Relaxed surfaces of WV6Ru (I4/mmm)

Miller indices refer to the conventional cell with roughly a = 4.2 Å, c = 12.1 Å. A slab's termination, or an adsorbate's site, needn't be the most stable one. Unless it was free, the lattice is the bulk crystal's, which may come from another functional.

A (100) slab (5 Ru, 30 V and 5 W atoms), relaxed in r2SCAN:
40
Lattice="4.2336 0 0 0 12.0431 0 0 0 23.2072" pbc="T T F"
W 0 0 7.345
V 2.117 1.508 7.423
V 2.117 4.527 7.424
V 2.117 7.516 7.424
V 2.117 10.535 7.423
V 0 2.966 7.484
Ru 0 6.022 7.496
V 0 9.077 7.484
Ru 2.117 0 9.459
V 0 1.514 9.479
V 2.117 3.031 9.483
V 0 4.484 9.485
W 2.117 6.022 9.491
V 0 7.56 9.485
V 2.117 9.012 9.483
V 0 10.53 9.479
W 0 0 11.604
V 2.117 1.53 11.604
V 0 2.979 11.604
V 2.117 4.487 11.604
Ru 0 6.022 11.604
V 2.117 7.556 11.604
V 0 9.065 11.604
V 2.117 10.513 11.604
Ru 2.117 0 13.749
V 0 1.514 13.728
V 2.117 3.031 13.724
V 0 4.484 13.722
W 2.117 6.022 13.716
V 0 7.56 13.722
V 2.117 9.012 13.724
V 0 10.53 13.728
V 0 2.966 15.723
Ru 0 6.022 15.711
V 0 9.077 15.723
V 2.117 1.508 15.784
V 2.117 4.527 15.784
V 2.117 7.516 15.784
V 2.117 10.535 15.784
W 0 0 15.862

A (114) slab (5 Ru, 30 V and 5 W atoms), relaxed in r2SCAN:
40
Lattice="5.9872 0 0 2.9936 8.4915 0 0 0 23.2779" pbc="T T F"
V 5.987 2.127 7.448
W 5.988 6.412 7.421
V 1.486 0.002 7.475
V 4.5 0.002 7.476
V 2.993 2.112 7.487
V 4.493 4.278 7.455
V 7.484 4.278 7.455
Ru 2.995 6.451 7.504
V 2.994 0 9.516
V 5.987 0.058 9.534
V 1.494 2.133 9.495
V 4.494 2.132 9.496
W 2.994 4.268 9.509
Ru 5.987 4.278 9.507
V 4.501 6.412 9.53
V 7.474 6.412 9.53
V 1.503 0.025 11.619
V 4.484 0.024 11.619
Ru 2.994 2.159 11.639
W 5.987 2.159 11.639
V 2.994 6.395 11.617
V 4.484 4.294 11.659
V 7.49 4.294 11.659
V 5.987 6.415 11.661
V 5.987 4.26 13.744
V 4.48 6.398 13.747
V 7.494 6.398 13.748
Ru 5.987 0.04 13.771
W 2.994 0.051 13.769
V 1.494 2.186 13.782
V 4.494 2.186 13.783
V 2.993 4.318 13.762
V 1.494 0.041 15.823
V 4.49 0.041 15.823
V 2.994 2.207 15.791
V 5.987 2.191 15.83
V 4.501 4.316 15.803
V 7.475 4.317 15.801
Ru 5.986 6.359 15.774
W 2.993 6.398 15.857

A (001) slab (3 Ru, 18 V and 3 W atoms), relaxed in r2SCAN with the first 12 atoms held:
24
Lattice="4.2336 0 0 0 4.2336 0 0 0 31.3485" pbc="T T F"
V 2.117 0 11.935
V 0 2.117 11.935
V 2.117 2.117 13.392
V 0 0 13.458
V 2.117 0 14.914
V 0 2.117 14.914
W 0 0 16.435
Ru 2.117 2.117 16.435
V 2.117 0 17.957
V 0 2.117 17.957
V 0 0 19.413
V 2.117 2.117 19.479
V 0 0 7.509
V 2.117 2.117 7.517
V 2.117 0 8.859
V 0 2.117 8.859
Ru 0 0 10.438
W 2.117 2.117 10.392
V 2.117 0 20.905
V 0 2.117 20.905
Ru 0 0 22.515
W 2.117 2.117 22.494
V 2.117 0 23.858
V 0 2.117 23.858

A (101) slab (6 Ru, 36 V and 6 W atoms), relaxed in r2SCAN:
48
Lattice="4.2336 0 0 0 12.7656 0 0 0 26.722" pbc="T T F"
Ru 0 5.888 7.65
V 2.117 7.171 8.006
V 0 0.799 8.11
V 2.117 2.248 8.51
V 0 8.609 8.485
V 0 3.552 8.893
V 2.117 9.959 8.884
W 2.117 4.997 9.331
W 0 11.371 9.348
V 2.117 0.053 9.819
V 0 6.451 9.917
V 0 1.425 10.366
V 2.117 7.809 10.381
V 0 9.259 10.848
V 2.117 2.862 10.861
Ru 2.117 10.685 11.341
Ru 0 4.298 11.362
V 2.117 5.723 11.889
V 0 12.111 11.867
V 2.117 0.758 12.388
V 0 7.156 12.407
V 0 2.133 12.85
V 2.117 8.537 12.852
W 2.117 3.564 13.366
W 0 9.968 13.356
V 0 4.995 13.87
V 2.117 11.4 13.872
V 0 0.009 14.334
V 2.117 6.376 14.315
V 0 7.809 14.833
V 2.117 1.421 14.855
Ru 0 2.848 15.381
Ru 2.117 9.234 15.36
V 2.117 4.274 15.874
V 0 10.67 15.861
V 0 5.723 16.341
V 2.117 12.107 16.356
V 2.117 7.081 16.805
V 0 0.713 16.903
W 2.117 2.161 17.374
W 0 8.535 17.391
V 0 3.573 17.838
V 2.117 9.98 17.829
V 2.117 4.924 18.237
V 0 11.284 18.212
V 2.117 12.733 18.612
V 0 6.361 18.716
Ru 2.117 7.644 19.072

A (112) slab (4 Ru, 24 V and 4 W atoms), relaxed in r2SCAN with the first 12 atoms held:
32
Lattice="5.9872 0 0 0 6.7246 0 0 0 24.7998" pbc="T T F"
V 1.497 6.088 10.743
V 4.49 6.088 10.743
W 0 4.059 11.406
Ru 2.994 4.059 11.406
V 1.497 2.03 12.069
V 4.49 2.03 12.069
V 0 0.001 12.731
V 2.994 0.06 12.761
V 1.497 4.756 13.423
V 4.49 4.756 13.423
Ru 0 2.727 14.086
W 2.994 2.727 14.086
V 2.994 2.671 7.636
V 0 2.764 7.628
V 1.473 0.717 8.134
V 4.514 0.717 8.134
W 2.994 5.416 8.665
Ru 0 5.505 8.759
V 1.505 3.368 9.394
V 4.482 3.368 9.394
V 2.994 1.32 10.068
V 0 1.397 10.083
V 1.487 0.7 14.724
V 4.501 0.7 14.724
V 0 5.424 15.417
V 2.994 5.378 15.408
V 1.519 3.325 16.129
V 4.469 3.325 16.129
W 0 1.324 16.749
Ru 2.994 1.282 16.682
V 1.479 6.092 17.188
V 4.508 6.092 17.188

A (110) slab (4 Ru, 24 V and 4 W atoms), relaxed in r2SCAN with the first 16 atoms held:
32
Lattice="5.9872 0 0 -2.9936 6.0216 0 0 0 25.2176" pbc="T T F"
Ru 0 0 10.364
W 2.994 0 10.364
V 0 3.044 10.364
V 2.994 2.978 10.364
V 1.497 1.522 11.86
V 4.49 1.522 11.86
V -1.497 4.5 11.86
V 1.497 4.5 11.86
W 0 0 13.357
Ru 2.994 0 13.357
V 0 2.978 13.357
V 2.994 3.044 13.357
V 1.497 1.522 14.854
V 4.49 1.522 14.854
V -1.497 4.5 14.854
V 1.497 4.5 14.854
W 0 0 7.396
Ru 2.994 0 7.498
V 0 2.809 7.523
V 2.994 3.212 7.523
V 1.506 1.504 8.842
V 4.481 1.504 8.842
V -1.487 4.518 8.842
V 1.487 4.518 8.842
Ru 0 0 16.429
W 2.994 0 16.405
V 0 3.007 16.364
V 2.994 3.014 16.364
V 1.499 1.581 17.712
V 4.488 1.581 17.712
V -1.495 4.441 17.712
V 1.495 4.441 17.712

A (116) slab (14 Ru, 84 V and 14 W atoms), relaxed in r2SCAN:
112
Lattice="5.9872 0 0 0 21.6254 0 0 0 26.4647" pbc="T T F"
V 0 1.738 7.651
V 2.994 1.733 7.681
V 1.484 14.754 7.947
V 4.504 14.754 7.947
V 1.491 3.786 7.955
V 4.496 3.786 7.955
W 0 16.694 8.245
W 0 5.865 8.301
Ru 2.994 16.692 8.309
Ru 2.994 5.864 8.384
V 1.51 7.861 8.734
V 4.477 7.861 8.734
V 1.512 18.71 8.697
V 4.475 18.71 8.697
V 2.994 9.899 9.049
V 2.994 20.754 9.034
V 0 9.895 9.078
V 0 20.755 9.061
V 1.488 11.962 9.414
V 4.5 11.962 9.414
V 1.493 1.281 9.523
V 4.494 1.281 9.523
Ru 0 14.146 9.841
W 2.994 14.137 9.826
Ru 0 3.395 9.99
W 2.994 3.373 9.975
V 1.491 16.272 10.338
V 4.496 16.272 10.338
V 1.484 5.462 10.409
V 4.503 5.462 10.409
V 0 18.334 10.716
V 2.994 18.374 10.745
V 0 7.474 10.761
V 2.994 7.525 10.793
V 1.501 9.559 11.11
V 4.486 9.559 11.11
V 1.498 20.398 11.1
V 4.489 20.398 11.1
W 0 11.647 11.475
Ru 2.994 11.648 11.486
W 0 0.87 11.59
Ru 2.994 0.874 11.606
V 1.5 13.75 11.939
V 4.487 13.75 11.939
V 1.501 2.967 12.079
V 4.486 2.967 12.079
V 2.994 15.827 12.346
V 0 15.854 12.395
V 2.994 5.027 12.458
V 0 5.053 12.504
V 1.495 17.927 12.79
V 4.492 17.927 12.79
V 1.493 7.112 12.855
V 4.494 7.112 12.855
Ru 0 9.193 13.232
W 2.994 9.193 13.232
Ru 0 20.006 13.232
W 2.994 20.006 13.232
V 1.493 11.275 13.609
V 4.494 11.275 13.609
V 1.495 0.459 13.674
V 4.492 0.459 13.674
V 0 13.334 13.961
V 2.994 13.359 14.007
V 0 2.533 14.07
V 2.994 2.559 14.119
V 1.501 15.419 14.385
V 4.486 15.419 14.385
V 1.5 4.637 14.526
V 4.487 4.637 14.526
W 0 17.516 14.875
Ru 2.994 17.513 14.859
W 0 6.74 14.99
Ru 2.994 6.738 14.979
V 1.501 8.827 15.354
V 4.486 8.827 15.354
V 1.498 19.614 15.365
V 4.489 19.614 15.365
V 2.994 0.012 15.719
V 0 0.053 15.749
V 0 10.912 15.704
V 2.994 10.862 15.671
V 1.491 2.115 16.127
V 4.496 2.115 16.127
V 1.484 12.925 16.056
V 4.503 12.925 16.056
Ru 0 14.992 16.475
W 2.994 15.013 16.489
Ru 0 4.241 16.624
W 2.994 4.249 16.638
V 1.493 17.105 16.942
V 4.494 17.105 16.942
V 1.488 6.424 17.051
V 4.5 6.424 17.051
V 0 8.491 17.387
V 2.994 8.487 17.416
V 0 19.256 17.403
V 2.994 19.258 17.431
V 1.51 10.526 17.73
V 4.477 10.526 17.73
V 1.512 21.302 17.768
V 4.475 21.302 17.768
Ru 2.994 12.523 18.081
W 0 1.693 18.22
Ru 2.994 1.694 18.155
W 0 12.521 18.164
V 1.484 3.632 18.518
V 4.504 3.632 18.518
V 1.491 14.6 18.51
V 4.496 14.6 18.51
V 0 16.648 18.813
V 2.994 16.653 18.784

A (314) slab (9 Ru, 54 V and 9 W atoms), relaxed in r2SCAN:
72
Lattice="6.7246 0 0 2.6653 13.1198 0 0 0 24.5532" pbc="T T F"
V 4.853 1.093 7.537
V 2.138 4.394 7.511
W 8.206 9.335 7.511
V 5.372 12.787 7.543
Ru 6.877 2.754 7.591
V 4.111 6.101 7.567
V 6.229 7.796 7.551
V 3.387 10.992 7.588
V 0.733 0.56 8.618
V 2.757 2.18 8.631
V 4.727 3.817 8.566
W 6.749 5.473 8.553
V 2.051 7.067 8.623
V 4.031 8.712 8.59
V 6.047 10.453 8.579
Ru 8.07 12.046 8.602
V 3.341 0.032 9.82
W 5.407 1.635 9.833
V 0.729 3.282 9.84
V 2.692 4.907 9.794
V 4.711 6.553 9.794
Ru 6.746 8.201 9.824
V 2.028 9.797 9.836
V 4.04 11.454 9.803
Ru 5.412 4.369 11.048
W 6.714 10.927 11.046
V 1.347 1.114 11.075
V 3.377 2.745 11.072
V 7.424 6.007 11.06
V 2.724 7.642 11.087
V 4.712 9.281 11.05
V 8.753 12.565 11.056
V 3.348 5.468 12.228
V 4.667 12.024 12.249
Ru 4.059 0.541 12.277
V 6.117 2.179 12.304
V 1.402 3.828 12.301
W 5.392 7.101 12.277
V 7.436 8.735 12.325
V 2.658 10.375 12.252
V 2.031 1.638 13.498
W 4.07 3.276 13.507
V 6.072 4.922 13.503
V 1.335 6.561 13.466
V 3.36 8.196 13.493
Ru 5.372 9.834 13.505
V 7.407 11.458 13.481
V 2.712 13.089 13.478
V 4.778 1.05 14.733
V 2.032 4.406 14.717
Ru 4.038 6.002 14.729
V 3.331 10.921 14.713
W 5.377 12.568 14.72
V 6.744 2.749 14.75
V 6.073 7.649 14.759
V 8.092 9.296 14.759
V 0.661 0.523 15.935
V 2.009 7.136 15.93
V 8.027 12.023 15.922
Ru 2.714 2.157 15.951
V 4.737 3.75 15.974
V 6.753 5.49 15.963
W 4.035 8.73 16
V 6.057 10.386 15.987
V 5.412 1.416 17.01
V 0.673 3.211 16.965
W 2.578 4.867 17.043
V 4.555 6.407 17.002
V 6.673 8.102 16.986
V 8.646 9.808 17.043
Ru 3.907 11.449 16.962
V 5.931 13.11 17.016

A (104) slab (9 Ru, 54 V and 9 W atoms), relaxed in r2SCAN:
72
Lattice="4.2336 0 0 0 20.7801 0 0 0 24.6082" pbc="T T F"
V 0 1.63 7.51
V 0 11.957 7.547
W 0 17.277 7.535
V 0 4.195 7.559
Ru 0 6.932 7.644
V 0 9.406 7.559
V 0 14.692 7.559
V 0 19.788 7.573
V 2.117 0.034 8.624
V 2.117 2.61 8.634
W 2.117 5.2 8.609
V 2.117 7.819 8.634
V 2.117 10.397 8.603
V 2.117 12.986 8.588
Ru 2.117 15.605 8.613
V 2.117 18.195 8.644
V 0 0.878 9.817
V 0 11.25 9.826
W 0 13.865 9.818
V 0 16.512 9.849
V 0 19.06 9.818
Ru 0 3.487 9.859
V 0 6.099 9.874
V 0 8.715 9.865
W 2.117 1.765 11.091
V 2.117 4.366 11.104
V 2.117 6.923 11.084
V 2.117 9.542 11.08
Ru 2.117 12.153 11.077
V 2.117 14.757 11.086
V 2.117 17.359 11.099
V 2.117 19.941 11.077
V 0 18.221 12.249
Ru 0 0.04 12.304
V 0 7.811 12.281
W 0 10.43 12.304
V 0 13.048 12.327
V 0 15.62 12.255
V 0 2.638 12.359
V 0 5.239 12.353
V 2.117 0.919 13.531
V 2.117 3.5 13.509
V 2.117 6.102 13.522
Ru 2.117 8.706 13.532
V 2.117 11.317 13.528
V 2.117 13.936 13.524
V 2.117 16.494 13.504
W 2.117 19.094 13.517
V 0 12.144 14.743
V 0 14.76 14.734
Ru 0 17.372 14.749
V 0 1.8 14.791
V 0 4.347 14.759
W 0 6.994 14.791
V 0 9.61 14.782
V 0 19.981 14.792
V 2.117 0.045 15.984
V 2.117 2.664 15.964
Ru 2.117 5.255 15.995
V 2.117 7.873 16.02
V 2.117 10.462 16.006
V 2.117 13.04 15.974
W 2.117 15.659 15.999
V 2.117 18.25 15.975
V 0 1.072 17.035
V 0 6.168 17.049
V 0 11.453 17.049
Ru 0 13.927 16.965
V 0 16.665 17.049
W 0 3.582 17.073
V 0 8.903 17.061
V 0 19.23 17.098

A (211) slab (12 Ru, 72 V and 12 W atoms), relaxed in r2SCAN:
96
Lattice="9.0038 0 0 -4.0729 12.8177 0 0 0 25.9621" pbc="T T F"
Ru 0.073 8.346 7.617
V 6.506 4.214 7.826
V 4.503 10.549 7.803
V 0.168 12.557 8.03
V 2.128 6.254 8.071
V -0.595 1.892 8.226
V -2.437 8.324 8.192
W 4.067 4.061 8.346
W 2.013 10.403 8.33
V -0.395 6.188 8.576
V -2.413 12.527 8.623
V 6.007 1.923 8.805
V 4.008 8.344 8.803
V 1.579 4.034 8.997
V -0.507 10.4 8.999
Ru 6.02 6.099 9.233
Ru 3.978 12.481 9.188
V 3.561 1.728 9.429
V 1.499 8.159 9.528
V -1.036 3.873 9.678
V -3.054 10.278 9.701
V 3.506 6.037 9.937
V 1.475 12.414 9.921
W 1.016 1.724 10.083
W -1.044 8.118 10.216
V 5.477 3.795 10.427
V 3.458 10.201 10.434
V 0.974 5.947 10.627
V -1.063 12.349 10.592
V 7.493 1.665 10.881
V 5.441 8.076 10.907
Ru 2.989 3.74 11.09
Ru 0.953 10.142 11.126
V -1.531 5.831 11.348
V -3.554 12.262 11.304
V 5.024 1.541 11.577
V 3.011 7.96 11.641
V 0.464 3.68 11.794
V -1.575 10.091 11.837
W 2.951 12.177 12.044
W 4.981 5.767 12.066
V 2.523 1.474 12.244
V 0.485 7.87 12.312
V 6.966 3.617 12.523
V 4.934 10.022 12.543
V 2.463 5.707 12.727
V 0.418 12.121 12.71
Ru 0.011 1.406 12.944
Ru -2.047 7.8 13.018
V 4.504 3.499 13.235
V 2.477 9.903 13.252
V 0.001 5.588 13.439
V -2.04 12.001 13.419
V 6.482 1.336 13.651
V 4.444 7.732 13.718
W 1.987 3.438 13.896
W -0.057 9.846 13.918
V 4.47 11.932 14.126
V 6.504 5.526 14.168
V 3.956 1.246 14.322
V 1.943 7.664 14.385
V -0.506 3.374 14.614
V -2.555 9.761 14.659
Ru 1.941 11.881 14.836
Ru 3.979 5.466 14.872
V 1.526 1.129 15.056
V -0.526 7.541 15.081
V 5.993 3.259 15.335
V 3.957 9.674 15.37
V 1.49 5.411 15.535
V -0.564 11.822 15.528
W 8.012 1.088 15.746
W 5.951 7.481 15.879
V 3.462 3.169 16.025
V 1.42 9.61 16.041
V -1 5.332 16.285
V -3.056 11.745 16.261
V 5.468 1.047 16.434
V 3.406 7.478 16.533
Ru 0.947 3.106 16.729
Ru -1.084 9.543 16.774
V 5.388 5.171 16.966
V 3.401 11.623 16.963
V 2.959 0.861 17.16
V 0.96 7.282 17.157
V 5.307 9.497 17.339
V 7.362 3.018 17.386
W 2.901 5.144 17.616
W 0.881 11.621 17.632
V -1.442 7.313 17.736
V 0.401 0.881 17.77
V 4.839 2.951 17.891
V 2.726 9.466 17.932
V 0.461 4.992 18.137
V -1.609 11.474 18.16
Ru 6.894 0.86 18.345

A (213) slab (6 Ru, 36 V and 6 W atoms), relaxed in r2SCAN with the first 18 atoms held:
48
Lattice="6.7246 0 0 1.3327 9.3724 0 0 0 24.7795" pbc="T T F"
V 2.666 5.358 10.56
V 0.696 3.726 10.795
W 5.392 2.102 11.002
V 3.363 0.478 11.209
V 2.726 8.218 11.444
V 7.421 6.594 11.651
Ru 5.392 4.97 11.858
V 3.363 3.347 12.065
V 1.334 1.723 12.272
V 6.088 0.09 12.507
W 5.392 7.839 12.714
V 3.363 6.215 12.922
V 1.393 4.583 13.157
V 6.088 2.959 13.363
Ru 4.059 1.335 13.571
V 3.363 9.084 13.778
V 1.334 7.46 13.985
V 6.088 5.828 14.22
V 2.046 1.636 7.63
W 0.157 0.036 7.707
V 6.203 7.905 7.941
V 4.065 6.237 8.168
V 2.06 4.521 8.345
Ru 6.839 2.893 8.523
V 4.783 1.317 8.629
V 4.041 8.967 8.842
V 2.034 7.317 9.112
W 6.714 5.739 9.237
V 4.695 4.104 9.447
V 2.722 2.45 9.729
V 0.694 0.836 9.951
Ru 6.733 8.607 10.142
V 4.699 6.972 10.33
W 4.053 4.208 14.428
V 2.013 2.58 14.623
V 6.787 0.956 14.852
V 6.086 8.69 15.066
Ru 4.009 7.052 15.32
V 1.991 5.442 15.492
V 6.71 3.856 15.697
V 4.738 2.172 15.939
W 2.707 0.495 16.145
V 1.997 8.278 16.294
V 6.704 6.632 16.43
V 4.617 5.031 16.634
Ru 2.6 3.352 16.778
V 0.659 1.717 17.045
V 5.409 0.133 17.14

A (110) slab (8 Ru, 48 V and 8 W atoms), relaxed in r2SCAN:
64
Lattice="5.9872 0 0 0 12.0431 0 0 0 26.7144" pbc="T T F"
V 1.498 1.493 7.58
V 4.489 1.493 7.58
V 1.495 4.528 7.58
V 4.492 4.528 7.58
W 0 0.006 8.805
Ru 2.994 0.117 8.844
Ru 0 5.904 8.844
W 2.994 6.016 8.805
V 0 2.962 8.933
V 2.994 3.059 8.933
V 0 8.96 9.012
V 2.994 9.104 9.012
V 1.503 7.555 10.32
V 4.485 7.555 10.32
V 1.491 10.51 10.32
V 4.496 10.51 10.32
V 1.489 1.52 10.401
V 4.498 1.52 10.401
V 1.505 4.502 10.401
V 4.482 4.502 10.401
V 0 9.012 11.832
V 2.994 9.053 11.832
W 2.994 0.003 11.863
V 0 3.039 11.919
V 2.994 2.982 11.919
W 0 6.019 11.863
Ru 2.994 6.027 11.854
Ru 0 12.037 11.854
V 1.498 7.548 13.335
V 4.489 7.548 13.335
V 1.495 10.517 13.335
V 4.492 10.517 13.335
V 1.498 1.526 13.379
V 4.489 1.526 13.379
V 1.495 4.496 13.379
V 4.492 4.496 13.379
V 2.994 9.004 14.796
V 0 9.061 14.796
Ru 2.994 0.006 14.861
V 0 2.99 14.882
V 2.994 3.032 14.882
Ru 0 6.016 14.861
W 2.994 6.024 14.851
W 0 12.04 14.851
V 1.489 7.541 16.313
V 4.498 7.541 16.313
V 1.505 10.523 16.313
V 4.482 10.523 16.313
V 1.503 1.534 16.395
V 4.485 1.534 16.395
V 1.491 4.488 16.395
V 4.496 4.488 16.395
V 0 2.939 17.703
V 2.994 3.083 17.703
V 0 8.984 17.782
V 2.994 9.081 17.782
W 0 6.027 17.909
Ru 2.994 6.139 17.87
Ru 0 11.926 17.87
W 2.994 12.037 17.909
V 1.498 7.515 19.134
V 4.489 7.515 19.134
V 1.495 10.55 19.134
V 4.492 10.55 19.134
